Relaxed structures from a DFT study of Cd on Sn's site in free-standing monolayer 1T-SnSe2

They can include metastable forms and reference structures, such as a clean host or a free molecule. Learned potentials proposed many of the starting structures, and made any amorphous part.

A slab (CdSe72Sn35, charge -1, net moment 1 μB), relaxed in HSE06:
108
Lattice="22.9362 0 0 -11.4681 19.8634 0 0 0 19" pbc="T T F"
Se 20.875 1.195 7.627
Se 11.483 17.492 7.657
Se 7.58 17.615 7.71
Se 17.129 1.113 7.833
Se 18.968 4.553 7.772
Se 13.428 14.163 7.802
Se 9.534 14.281 7.846
Se 13.346 1.094 7.945
Se 2.129 1.22 7.942
Se 15.261 4.442 7.924
Se 7.624 11.015 7.948
Se 11.479 11.002 7.936
Se 5.686 14.288 7.88
Se 3.748 17.64 7.878
Se 9.558 1.098 8.013
Se 7.705 4.446 7.987
Se 11.465 4.429 7.98
Se 3.842 4.457 8.046
Se -1.895 7.712 8.014
Se 1.909 7.677 8.041
Se 5.733 7.73 8.006
Se 9.57 7.718 7.98
Se 13.378 7.728 7.975
Se 17.193 7.75 7.983
Se -3.815 11.041 8.045
Se -0.027 11.024 8.029
Se 3.801 11.003 7.988
Se 15.305 11.022 7.994
Se -1.936 14.329 8.036
Se 1.861 14.317 7.974
Se -5.739 14.367 8.032
Se -0.041 17.651 7.993
Se 5.781 1.093 8.055
Se 0.098 4.314 8.056
Se -3.865 17.674 8.056
Se -7.675 17.78 8.072
Cd 11.404 19.851 8.992
Sn 20.82 3.35 9.112
Sn 13.315 16.366 9.152
Sn 9.539 16.589 9.278
Sn 7.664 19.828 9.267
Sn 17.164 3.288 9.423
Sn 7.623 13.244 9.448
Sn 11.43 13.224 9.444
Sn 5.722 16.546 9.384
Sn 3.811 19.842 9.443
Sn 13.386 3.303 9.525
Sn 15.287 6.621 9.529
Sn 19.098 6.639 9.523
Sn 5.73 9.932 9.545
Sn 9.554 9.943 9.53
Sn 13.377 9.93 9.538
Sn 3.805 13.232 9.511
Sn 15.298 13.222 9.544
Sn 1.894 16.541 9.512
Sn -0.002 19.859 9.55
Sn 7.65 0.025 9.618
Sn 9.6 3.315 9.565
Sn 5.832 3.367 9.559
Sn 0.009 6.57 9.599
Sn 3.847 6.611 9.606
Sn 11.478 6.628 9.551
Sn 7.671 6.657 9.562
Sn -1.91 9.917 9.599
Sn 1.899 9.91 9.589
Sn 17.197 9.929 9.591
Sn -3.833 13.249 9.608
Sn -0.014 13.233 9.586
Sn -5.772 16.583 9.617
Sn -1.935 16.552 9.598
Sn 3.819 0.153 9.676
Sn 2.046 3.226 9.664
Se 9.527 18.75 10.779
Se 19.186 2.191 10.87
Se 7.669 15.463 10.925
Se 11.484 15.52 10.896
Se 5.757 18.776 10.919
Se 15.342 2.18 11.039
Se -1.939 5.366 10.997
Se 17.211 5.469 11.04
Se 9.555 12.195 11.05
Se -7.784 15.502 11.025
Se 3.833 15.455 11.032
Se 11.51 2.198 11.12
Se 9.59 5.537 11.12
Se 13.395 5.524 11.099
Se 5.809 5.58 11.147
Se -3.815 8.783 11.146
Se 3.835 8.816 11.144
Se 11.481 8.837 11.103
Se 15.266 8.812 11.123
Se 7.655 8.87 11.119
Se 1.912 12.148 11.126
Se 5.736 12.153 11.066
Se 13.343 12.166 11.059
Se 0.012 15.443 11.129
Se 1.928 18.755 11.066
Se 7.736 2.244 11.153
Se 4.075 2.357 11.224
Se 1.909 5.462 11.17
Se -0.022 8.785 11.161
Se -1.919 12.129 11.162
Se -5.766 12.162 11.157
Se -3.867 15.45 11.174
Se -5.78 18.785 11.186
Se -1.913 18.776 11.154
Se 0.554 1.687 11.343
Se -9.707 19.5 11.373

A slab (CdSe72Sn35), relaxed in HSE06:
108
Lattice="22.9362 0 0 -11.4681 19.8634 0 0 0 19" pbc="T T F"
Se 4.022 4.529 7.435
Se 18.964 4.5 7.477
Se 1.998 1.132 7.612
Se 5.776 1.091 7.614
Se 9.568 1.102 7.617
Se 13.35 1.106 7.614
Se 17.155 1.075 7.627
Se 0.001 4.317 7.582
Se 7.703 4.432 7.617
Se 11.467 4.436 7.646
Se 15.248 4.421 7.632
Se -1.919 7.697 7.601
Se 1.938 7.712 7.595
Se 5.79 7.783 7.631
Se 17.165 7.759 7.63
Se 0.012 10.999 7.641
Se -1.899 14.301 7.642
Se -7.623 17.611 7.637
Se -3.806 17.613 7.616
Se -0.001 17.623 7.613
Se 3.81 17.614 7.631
Se 20.97 1.085 7.733
Se 9.58 7.766 7.679
Se 13.368 7.756 7.679
Se -3.818 11.005 7.658
Se 3.845 11.027 7.674
Se 7.673 11.071 7.721
Se 11.477 11.075 7.746
Se 15.283 11.05 7.704
Se -5.721 14.312 7.671
Se 1.921 14.307 7.652
Se 5.755 14.336 7.715
Se 7.654 17.635 7.744
Se 9.571 14.361 7.787
Se 13.38 14.358 7.77
Se 11.455 17.634 7.831
Sn 2.196 3.395 8.829
Sn 20.76 3.349 8.915
Sn 0.009 6.572 9.112
Sn 19.073 6.627 9.145
Sn 3.881 6.657 9.137
Cd 0.192 0.038 9.245
Sn 19.027 0.015 9.229
Sn 5.823 3.289 9.155
Sn 9.575 3.307 9.202
Sn 13.344 3.308 9.204
Sn 17.1 3.288 9.191
Sn 7.678 6.638 9.205
Sn 11.471 6.637 9.239
Sn 15.269 6.635 9.212
Sn -5.735 9.93 9.233
Sn -1.901 9.903 9.198
Sn 1.919 9.912 9.201
Sn 5.761 9.952 9.247
Sn -3.811 13.223 9.22
Sn 0.007 13.218 9.209
Sn 3.826 13.236 9.243
Sn -5.722 16.54 9.21
Sn -1.905 16.528 9.184
Sn 1.902 16.533 9.193
Sn -7.597 19.818 9.194
Sn -3.784 19.83 9.17
Sn -0.01 19.837 9.173
Sn 3.76 19.839 9.172
Sn 9.573 9.959 9.286
Sn 13.383 9.952 9.282
Sn -7.626 13.243 9.279
Sn 7.659 13.263 9.313
Sn -9.526 16.587 9.328
Sn 5.715 16.56 9.255
Sn 9.606 16.555 9.345
Sn 11.492 13.272 9.355
Se -1.878 5.354 10.63
Se 1.923 5.38 10.603
Se 3.814 2.273 10.659
Se 19.054 2.313 10.718
Se 5.739 5.506 10.708
Se 17.194 5.523 10.729
Se 0.011 8.738 10.731
Se -1.885 18.743 10.744
Se -5.635 18.777 10.749
Se 1.867 18.752 10.747
Se 7.665 2.204 10.752
Se 11.452 2.192 10.759
Se 15.22 2.198 10.762
Se 9.557 5.514 10.778
Se 13.376 5.514 10.78
Se -3.789 8.759 10.76
Se 3.816 8.783 10.765
Se 7.646 8.815 10.809
Se 11.474 8.821 10.831
Se 15.305 8.815 10.805
Se -5.686 12.095 10.811
Se -1.891 12.095 10.772
Se 1.905 12.097 10.781
Se 5.723 12.129 10.835
Se -7.573 15.41 10.827
Se -3.793 15.434 10.768
Se 0.001 15.427 10.759
Se 3.796 15.439 10.795
Se 5.581 18.776 10.785
Se 9.557 12.139 10.882
Se 13.408 12.125 10.874
Se 7.609 15.481 10.874
Se 11.502 15.455 10.936
Se -9.253 18.692 10.877
Se 9.051 18.708 11.157
Se 22.004 0.56 11.565

A slab (CdSe72Sn35, charge +2), relaxed in rev-vdW-DF2:
108
Lattice="23.0873 0 0 -11.5437 19.9942 0 0 0 19" pbc="T T F"
Se 2.235 1.213 7.668
Se 20.852 1.213 7.669
Se 0 4.356 7.847
Se 4.045 4.585 7.778
Se 19.043 4.585 7.779
Se 11.543 17.48 7.774
Se 9.575 14.35 7.948
Se 13.512 14.35 7.947
Se -7.671 17.749 7.948
Se 7.67 17.749 7.949
Se 5.887 1.115 7.97
Se 17.201 1.115 7.971
Se 7.771 4.456 8.016
Se 15.316 4.456 8.016
Se -1.937 7.799 7.961
Se 1.937 7.799 7.961
Se 5.816 7.827 8.005
Se 9.636 7.772 8.044
Se 13.451 7.772 8.044
Se 17.271 7.826 8.005
Se 7.689 11.092 8.038
Se 11.544 11.062 8.01
Se 15.398 11.092 8.037
Se 9.653 1.107 8.11
Se 13.435 1.106 8.111
Se 11.544 4.437 8.084
Se -3.85 11.115 8.063
Se 0 11.127 8.062
Se 3.85 11.115 8.064
Se -5.753 14.427 8.052
Se -1.917 14.449 8.106
Se 1.917 14.449 8.107
Se 5.753 14.427 8.054
Se -3.826 17.774 8.086
Se 0 17.78 8.137
Se 3.826 17.774 8.087
Cd 0 0.034 8.245
Sn 2.173 3.447 9.151
Sn 20.914 3.447 9.152
Sn 3.91 0.008 9.442
Sn 19.177 0.008 9.443
Sn 5.85 3.347 9.543
Sn 17.237 3.347 9.544
Sn 0 6.692 9.511
Sn 3.889 6.723 9.542
Sn 19.198 6.723 9.542
Sn 9.635 16.581 9.458
Sn 13.453 16.582 9.458
Sn 7.716 6.678 9.63
Sn 15.371 6.678 9.63
Sn -1.922 10.011 9.642
Sn 1.922 10.011 9.642
Sn 9.619 9.989 9.644
Sn 13.469 9.989 9.644
Sn 7.694 13.305 9.625
Sn 11.544 13.281 9.563
Sn 15.393 13.305 9.624
Sn -5.761 16.646 9.636
Sn 5.761 16.646 9.637
Sn 7.725 -0.001 9.679
Sn 11.544 -0.002 9.745
Sn 15.363 -0.001 9.68
Sn 9.64 3.337 9.694
Sn 13.448 3.337 9.695
Sn 11.544 6.668 9.672
Sn 5.784 10.011 9.656
Sn 17.303 10.011 9.655
Sn -3.842 13.33 9.686
Sn 0 13.334 9.708
Sn 3.842 13.33 9.688
Sn -1.92 16.655 9.727
Sn 1.92 16.655 9.728
Se 0 0.134 11.043
Se 3.703 2.235 11.01
Se 19.385 2.235 11.011
Se -1.893 5.412 11.004
Se 1.893 5.412 11.003
Se 11.544 15.528 11.103
Se 5.728 5.525 11.165
Se 17.359 5.525 11.165
Se -3.83 8.848 11.227
Se 0 8.823 11.205
Se 3.83 8.847 11.227
Se 9.632 12.227 11.22
Se 13.456 12.227 11.219
Se -7.749 15.611 11.187
Se 7.749 15.611 11.189
Se -5.875 18.907 11.204
Se 5.875 18.908 11.205
Se 7.639 2.236 11.258
Se 11.544 2.233 11.328
Se 15.449 2.236 11.259
Se 9.602 5.563 11.272
Se 13.485 5.563 11.272
Se 7.688 8.874 11.253
Se 11.544 8.895 11.257
Se 15.399 8.874 11.253
Se -5.787 12.227 11.268
Se -1.928 12.195 11.288
Se 1.927 12.195 11.288
Se 5.787 12.227 11.27
Se 0 15.544 11.331
Se -3.878 15.557 11.293
Se 3.878 15.557 11.295
Se -9.58 18.77 11.284
Se 9.58 18.77 11.284
Se -1.954 18.885 11.331
Se 1.953 18.885 11.332

A slab (CdSe72Sn35, charge +1, net moment 1 μB), relaxed in r2SCAN+rVV10:
108
Lattice="22.8928 0 0 -11.4464 19.8258 0 0 0 19" pbc="T T F"
Se 2.155 1.186 7.726
Se 20.729 1.187 7.725
Se 3.994 4.53 7.779
Se 18.891 4.532 7.775
Se 5.82 1.106 7.941
Se 17.066 1.106 7.937
Se -0.004 4.305 7.874
Se -1.923 7.711 7.934
Se 1.916 7.711 7.935
Se 11.444 17.402 7.881
Se -7.612 17.581 7.935
Se 7.604 17.583 7.932
Se 9.564 1.105 8.04
Se 13.319 1.105 8.037
Se 7.694 4.423 7.988
Se 11.441 4.415 8.039
Se 15.188 4.423 7.983
Se 9.551 7.725 8.026
Se 13.332 7.726 8.025
Se 5.764 7.756 7.978
Se 17.119 7.757 7.976
Se -3.823 11.009 8.014
Se -0.004 11.011 8.001
Se 3.814 11.008 8.013
Se 7.631 11.012 8.023
Se 11.442 11.006 8.027
Se 15.254 11.013 8.024
Se -5.712 14.3 8.01
Se -1.906 14.311 8.029
Se 1.896 14.311 8.027
Se 5.703 14.3 8.006
Se 9.518 14.264 7.99
Se 13.368 14.264 7.992
Se -3.795 17.613 8.011
Se -0.005 17.621 8.042
Se 3.786 17.613 8.007
Cd -0.005 0.065 8.592
Sn 2.158 3.393 9.163
Sn 20.725 3.394 9.161
Sn 3.881 -0.001 9.422
Sn 19.005 0 9.421
Sn 5.801 3.309 9.511
Sn 17.082 3.309 9.506
Sn -0.004 6.606 9.472
Sn 3.853 6.653 9.497
Sn 19.03 6.653 9.494
Sn 9.537 16.486 9.504
Sn 13.349 16.485 9.507
Sn 9.556 3.308 9.62
Sn 13.328 3.308 9.617
Sn 7.65 6.627 9.581
Sn 11.442 6.62 9.62
Sn 15.234 6.627 9.578
Sn -1.909 9.914 9.567
Sn 1.901 9.914 9.566
Sn 5.73 9.928 9.595
Sn 9.538 9.924 9.615
Sn 13.346 9.924 9.615
Sn 17.154 9.927 9.595
Sn -3.813 13.215 9.602
Sn -0.004 13.214 9.605
Sn 3.805 13.215 9.599
Sn 7.621 13.21 9.591
Sn 11.442 13.211 9.59
Sn 15.263 13.21 9.594
Sn -5.71 16.511 9.564
Sn -1.905 16.512 9.615
Sn 1.897 16.512 9.612
Sn 5.703 16.511 9.559
Sn -3.778 19.813 9.592
Sn -0.004 19.815 9.634
Sn 3.77 19.814 9.587
Se 3.733 2.24 10.979
Se 19.149 2.241 10.976
Se -1.893 5.371 10.959
Se 1.883 5.372 10.961
Se 5.696 5.492 11.095
Se 17.187 5.491 11.091
Se -0.004 8.747 11.115
Se -3.799 8.77 11.138
Se 3.791 8.771 11.14
Se -7.638 15.444 11.137
Se 7.63 15.444 11.133
Se 11.442 15.453 11.13
Se -5.743 18.744 11.121
Se 5.734 18.745 11.116
Se 7.606 2.211 11.167
Se 11.443 2.205 11.212
Se 15.278 2.211 11.163
Se 9.524 5.513 11.187
Se 13.361 5.513 11.185
Se 7.618 8.808 11.18
Se 11.442 8.818 11.196
Se 15.267 8.807 11.179
Se -5.719 12.112 11.183
Se -1.907 12.089 11.173
Se 1.901 12.09 11.172
Se 5.711 12.113 11.181
Se 9.538 12.13 11.183
Se 13.346 12.129 11.184
Se -3.827 15.422 11.178
Se -0.003 15.409 11.195
Se 3.82 15.422 11.174
Se -9.268 18.655 11.242
Se -1.912 18.72 11.203
Se 1.905 18.72 11.2
Se 9.261 18.653 11.239
Se 11.445 19.807 11.275

A slab (CdSe72Sn35, charge +1, net moment 1 μB), relaxed in rev-vdW-DF2:
108
Lattice="23.0873 0 0 -11.5437 19.9942 0 0 0 19" pbc="T T F"
Se 2.23 1.21 7.653
Se 20.857 1.211 7.653
Se 0 4.36 7.834
Se 4.045 4.582 7.795
Se 19.043 4.583 7.791
Se 11.546 17.492 7.783
Se -7.665 17.735 7.947
Se 7.667 17.737 7.944
Se 5.897 1.112 7.98
Se 17.192 1.112 7.976
Se 7.773 4.446 8.037
Se 15.312 4.447 8.032
Se -1.948 7.799 7.97
Se 1.949 7.799 7.97
Se 5.815 7.821 8.021
Se 17.272 7.823 8.019
Se 11.544 11.057 8.024
Se 9.575 14.351 7.955
Se 13.514 14.351 7.957
Se 9.65 1.105 8.128
Se 13.436 1.105 8.125
Se 11.543 4.437 8.106
Se 9.64 7.769 8.064
Se 13.446 7.77 8.063
Se -3.85 11.108 8.075
Se 0 11.124 8.071
Se 3.85 11.107 8.073
Se 7.689 11.092 8.051
Se 15.398 11.093 8.052
Se -5.755 14.426 8.062
Se -1.91 14.446 8.116
Se 1.909 14.446 8.114
Se 5.755 14.426 8.057
Se -3.82 17.773 8.096
Se -0.001 17.772 8.148
Se 3.82 17.773 8.092
Cd -0.001 0.047 8.265
Sn 2.163 3.437 9.156
Sn 20.923 3.439 9.153
Sn 3.907 0.008 9.442
Sn 19.181 0.009 9.441
Sn 0 6.673 9.52
Sn 9.633 16.592 9.461
Sn 13.455 16.591 9.464
Sn 5.845 3.341 9.563
Sn 17.241 3.341 9.557
Sn 3.886 6.715 9.555
Sn 15.372 6.674 9.647
Sn 19.201 6.715 9.552
Sn 7.693 13.31 9.631
Sn 11.544 13.288 9.57
Sn 15.395 13.309 9.635
Sn -5.761 16.649 9.644
Sn 5.762 16.649 9.639
Sn 9.638 3.333 9.716
Sn 13.448 3.333 9.713
Sn 7.714 6.674 9.651
Sn 11.543 6.665 9.693
Sn -1.92 10 9.65
Sn 1.92 10 9.65
Sn 5.783 10.007 9.667
Sn 9.619 9.989 9.659
Sn 13.468 9.989 9.659
Sn 17.304 10.007 9.667
Sn -3.841 13.326 9.697
Sn 0.001 13.328 9.717
Sn 3.842 13.326 9.694
Sn -1.919 16.653 9.738
Sn 1.92 16.653 9.735
Sn -3.819 19.988 9.694
Sn 3.82 19.989 9.689
Sn 0 19.988 9.761
Se 3.703 2.244 11.021
Se 19.382 2.246 11.018
Se -1.912 5.407 11.018
Se 1.911 5.408 11.019
Se 0.003 0.129 11.054
Se 11.543 15.545 11.109
Se 5.726 5.525 11.182
Se 17.361 5.525 11.178
Se -3.833 8.841 11.236
Se 0 8.819 11.213
Se 3.833 8.842 11.237
Se 9.632 12.233 11.227
Se 13.455 12.232 11.228
Se -7.75 15.605 11.194
Se 7.751 15.606 11.189
Se -5.859 18.903 11.214
Se 5.858 18.903 11.209
Se 7.641 2.23 11.275
Se 11.544 2.235 11.347
Se 15.446 2.23 11.27
Se 9.609 5.562 11.293
Se 13.479 5.562 11.291
Se 7.69 8.883 11.269
Se 11.544 8.895 11.272
Se 15.397 8.882 11.268
Se -5.792 12.225 11.279
Se -1.921 12.188 11.296
Se 1.922 12.189 11.295
Se 5.792 12.226 11.277
Se 0.001 15.538 11.339
Se -3.879 15.557 11.302
Se 3.881 15.558 11.298
Se -9.559 18.783 11.283
Se 9.56 18.782 11.28
Se -1.957 18.881 11.345
Se 1.959 18.881 11.342

A slab (CdSe72Sn35), relaxed in rev-vdW-DF2:
108
Lattice="23.0873 0 0 -11.5437 19.9942 0 0 0 19" pbc="T T F"
Se 20.999 1.217 7.635
Se 11.554 17.584 7.64
Se 7.618 17.728 7.74
Se 19.11 4.572 7.816
Se 13.513 14.273 7.821
Se 17.242 1.122 7.873
Se 2.133 1.228 7.9
Se 5.721 14.397 7.921
Se 9.592 14.373 7.873
Se 3.786 17.751 7.922
Se 5.817 1.098 8.035
Se 9.628 1.108 8.023
Se 13.438 1.111 7.981
Se 0.085 4.36 8.036
Se 3.858 4.485 8.038
Se 7.736 4.466 7.996
Se 11.553 4.452 7.999
Se 15.358 4.459 7.96
Se -1.908 7.766 8.038
Se 5.773 7.782 8.024
Se 9.631 7.78 7.999
Se 13.474 7.781 7.995
Se 17.312 7.812 8.011
Se 3.82 11.075 8.021
Se 7.68 11.082 7.98
Se 11.54 11.074 7.961
Se 15.42 11.09 8.012
Se 1.88 14.414 8.008
Se -5.771 14.459 8.038
Se -0.04 17.765 8.021
Se -7.72 17.884 8.032
Se 1.922 7.751 8.059
Se -3.849 11.108 8.067
Se -0.013 11.092 8.057
Se -1.943 14.436 8.056
Se -3.867 17.782 8.057
Cd 11.477 19.963 8.943
Sn 20.986 3.362 9.189
Sn 13.404 16.504 9.198
Sn 9.603 16.699 9.334
Sn 7.719 19.961 9.333
Sn 17.29 3.311 9.5
Sn 7.676 13.332 9.524
Sn 11.512 13.321 9.502
Sn 5.768 16.659 9.461
Sn 3.84 19.976 9.525
Sn 9.659 3.337 9.611
Sn 13.478 3.325 9.591
Sn 5.855 3.379 9.589
Sn 0.013 6.615 9.647
Sn 7.719 6.696 9.611
Sn 11.555 6.672 9.604
Sn 15.392 6.666 9.591
Sn 19.228 6.676 9.587
Sn 5.768 9.994 9.612
Sn 9.618 10.011 9.59
Sn 13.467 10 9.592
Sn 17.311 9.997 9.649
Sn -0.011 13.323 9.649
Sn 3.835 13.323 9.585
Sn 15.393 13.318 9.588
Sn -5.805 16.698 9.646
Sn 1.912 16.654 9.585
Sn -0.004 19.992 9.612
Sn 7.695 0.026 9.652
Sn 3.834 0.132 9.663
Sn 2.034 3.244 9.667
Sn 3.869 6.648 9.654
Sn -1.919 9.984 9.66
Sn 1.916 9.977 9.653
Sn -3.856 13.34 9.66
Sn -1.944 16.665 9.652
Se 9.625 18.887 10.845
Se 19.337 2.208 10.979
Se 7.723 15.576 11.033
Se 11.577 15.642 10.983
Se 5.809 18.895 11.033
Se -1.927 5.381 11.094
Se 17.326 5.51 11.149
Se -7.846 15.64 11.097
Se 3.875 15.566 11.142
Se 11.59 2.227 11.211
Se 15.44 2.206 11.151
Se 7.771 2.26 11.226
Se 1.912 5.479 11.247
Se 5.843 5.597 11.226
Se 9.646 5.569 11.205
Se 13.485 5.552 11.194
Se -3.849 8.851 11.242
Se 3.849 8.869 11.24
Se 7.723 8.923 11.211
Se 11.55 8.904 11.194
Se 15.378 8.88 11.216
Se -5.804 12.239 11.243
Se 1.93 12.217 11.229
Se 5.774 12.227 11.176
Se 9.629 12.268 11.151
Se 13.434 12.251 11.151
Se 0.002 15.557 11.229
Se -5.835 18.909 11.245
Se -1.935 18.893 11.239
Se 1.934 18.881 11.177
Se 4.078 2.35 11.264
Se -0.008 8.847 11.254
Se -1.935 12.212 11.258
Se -3.885 15.563 11.254
Se 0.512 1.667 11.362
Se -9.821 19.578 11.365

A slab (CdSe72Sn35, charge -1, net moment 1 μB), relaxed in rev-vdW-DF2:
108
Lattice="23.0873 0 0 -11.5437 19.9942 0 0 0 19" pbc="T T F"
Se 5.778 1.109 7.907
Se 9.624 1.111 7.901
Se 13.467 1.11 7.904
Se 17.312 1.109 7.914
Se 1.989 1.155 7.879
Se 21.099 1.153 7.885
Se 7.691 4.441 7.909
Se 11.544 4.44 7.907
Se 15.396 4.44 7.912
Se 19.241 4.449 7.917
Se -0.002 4.458 7.891
Se 3.845 4.45 7.913
Se -1.924 7.783 7.899
Se 1.922 7.784 7.898
Se 5.772 7.778 7.903
Se 9.618 7.774 7.906
Se 13.47 7.774 7.906
Se 17.316 7.776 7.905
Se -3.847 11.108 7.898
Se 0 11.112 7.898
Se 3.847 11.109 7.898
Se 7.693 11.104 7.9
Se 11.543 11.108 7.904
Se 15.394 11.103 7.9
Se -5.765 14.436 7.89
Se -1.92 14.439 7.895
Se 1.921 14.439 7.896
Se 5.765 14.437 7.893
Se 9.612 14.432 7.903
Se 13.474 14.431 7.902
Se 11.543 17.694 7.869
Se -7.685 17.768 7.876
Se -3.842 17.769 7.891
Se 0.001 17.773 7.898
Se 3.842 17.77 7.896
Se 7.684 17.769 7.881
Cd 0 0 9.503
Sn 3.802 0.001 9.495
Sn 7.686 0 9.495
Sn 11.544 0 9.499
Sn 15.402 0 9.503
Sn 19.285 0 9.504
Sn -1.9 3.295 9.513
Sn 1.899 3.295 9.508
Sn 5.753 3.322 9.511
Sn 9.614 3.33 9.504
Sn 13.473 3.33 9.507
Sn 17.334 3.323 9.518
Sn 0 6.647 9.494
Sn -3.842 6.657 9.505
Sn 3.842 6.658 9.501
Sn 7.691 6.66 9.504
Sn 11.544 6.664 9.503
Sn 15.396 6.661 9.507
Sn -5.772 9.997 9.499
Sn -1.923 9.993 9.496
Sn 1.923 9.993 9.495
Sn 5.772 9.997 9.499
Sn 9.621 10.001 9.503
Sn 13.467 10.002 9.503
Sn -7.702 13.337 9.494
Sn -3.853 13.334 9.492
Sn 0 13.33 9.495
Sn 3.853 13.334 9.493
Sn 7.702 13.337 9.496
Sn 11.544 13.347 9.505
Sn -5.79 16.672 9.481
Sn -1.93 16.664 9.491
Sn 1.93 16.664 9.494
Sn 5.791 16.672 9.487
Sn 9.644 16.699 9.49
Sn 13.443 16.699 9.487
Se 3.86 2.225 11.117
Se 7.701 2.224 11.102
Se 11.543 2.221 11.1
Se 15.385 2.225 11.107
Se 19.228 2.226 11.123
Se 0.001 2.302 11.131
Se -1.931 5.563 11.097
Se 1.932 5.562 11.094
Se 5.779 5.557 11.105
Se 9.622 5.555 11.102
Se 13.464 5.556 11.104
Se 17.309 5.558 11.108
Se -3.851 8.891 11.099
Se 0 8.886 11.094
Se 3.851 8.89 11.097
Se 7.697 8.886 11.099
Se 11.544 8.882 11.101
Se 15.39 8.887 11.1
Se -5.773 12.218 11.094
Se -1.926 12.22 11.092
Se 1.926 12.22 11.092
Se 5.772 12.216 11.094
Se 9.621 12.211 11.1
Se 13.467 12.212 11.099
Se -7.697 15.545 11.082
Se 7.698 15.543 11.085
Se 11.545 15.537 11.107
Se -3.853 15.554 11.087
Se 0 15.554 11.091
Se 3.853 15.554 11.089
Se -9.553 18.841 11.116
Se 9.553 18.838 11.121
Se -5.767 18.885 11.085
Se -1.923 18.884 11.094
Se 1.92 18.884 11.097
Se 5.766 18.885 11.091

A slab (CdSe72Sn35, charge -2), relaxed in rev-vdW-DF2:
108
Lattice="23.0873 0 0 -11.5437 19.9942 0 0 0 19" pbc="T T F"
Se 5.786 1.112 7.93
Se 9.625 1.117 7.92
Se 13.46 1.117 7.918
Se 17.302 1.112 7.929
Se 2.009 1.165 7.87
Se 21.077 1.164 7.871
Se 7.693 4.443 7.942
Se 11.543 4.442 7.94
Se 15.393 4.443 7.941
Se 0 4.46 7.888
Se 3.853 4.458 7.939
Se 19.235 4.458 7.939
Se -1.924 7.782 7.906
Se 1.924 7.782 7.905
Se 5.776 7.776 7.927
Se 9.618 7.772 7.939
Se 13.469 7.772 7.939
Se 17.311 7.777 7.928
Se -3.848 11.103 7.9
Se 0 11.108 7.895
Se 3.848 11.102 7.898
Se 7.694 11.095 7.914
Se 11.544 11.105 7.927
Se 15.394 11.096 7.916
Se -5.763 14.434 7.885
Se -1.919 14.436 7.886
Se 1.919 14.436 7.884
Se 5.763 14.433 7.882
Se 9.61 14.428 7.915
Se 13.477 14.428 7.916
Se 11.544 17.676 7.86
Se -7.682 17.768 7.87
Se -3.838 17.77 7.886
Se 0 17.776 7.891
Se 3.839 17.771 7.884
Se 7.683 17.768 7.867
Cd 0 0 9.495
Sn 3.778 0 9.5
Sn 7.68 -0.001 9.506
Sn 11.544 0 9.506
Sn 15.408 0 9.503
Sn 19.309 0 9.502
Sn -1.889 3.271 9.513
Sn 1.889 3.272 9.511
Sn 5.744 3.316 9.538
Sn 9.611 3.328 9.535
Sn 13.476 3.328 9.533
Sn 17.342 3.316 9.537
Sn -3.84 6.65 9.521
Sn 0 6.633 9.499
Sn 3.84 6.65 9.52
Sn 7.688 6.658 9.537
Sn 11.543 6.664 9.536
Sn 15.399 6.658 9.537
Sn -5.772 9.997 9.512
Sn -1.923 9.987 9.496
Sn 1.923 9.987 9.495
Sn 5.772 9.996 9.51
Sn 9.621 10.006 9.526
Sn 13.467 10.006 9.527
Sn -7.704 13.344 9.498
Sn -3.855 13.335 9.484
Sn 0 13.329 9.483
Sn 3.856 13.335 9.481
Sn 7.704 13.343 9.495
Sn 11.544 13.361 9.517
Sn -9.656 16.722 9.494
Sn -5.799 16.678 9.476
Sn -1.932 16.665 9.481
Sn 1.933 16.666 9.479
Sn 5.799 16.677 9.472
Sn 9.654 16.722 9.492
Se 3.859 2.222 11.138
Se 7.704 2.221 11.127
Se 11.544 2.216 11.122
Se 15.383 2.221 11.126
Se 19.228 2.224 11.138
Se 0.001 2.313 11.14
Se -1.933 5.561 11.098
Se 1.934 5.561 11.097
Se 5.78 5.558 11.133
Se 9.624 5.556 11.134
Se 13.463 5.555 11.133
Se 17.307 5.557 11.133
Se -3.85 8.896 11.105
Se 0 8.887 11.093
Se 3.85 8.897 11.104
Se 7.695 8.891 11.122
Se 11.543 8.885 11.127
Se 15.392 8.89 11.123
Se -5.768 12.218 11.093
Se -1.925 12.222 11.082
Se 1.927 12.222 11.081
Se 5.768 12.218 11.091
Se 9.619 12.213 11.113
Se 13.467 12.213 11.114
Se -7.694 15.539 11.074
Se 7.692 15.538 11.072
Se 11.542 15.538 11.12
Se -3.85 15.553 11.075
Se 0.001 15.553 11.076
Se 3.851 15.553 11.072
Se -9.536 18.832 11.129
Se 9.537 18.83 11.128
Se -5.76 18.883 11.08
Se -1.916 18.878 11.093
Se 1.919 18.878 11.091
Se 5.76 18.883 11.078
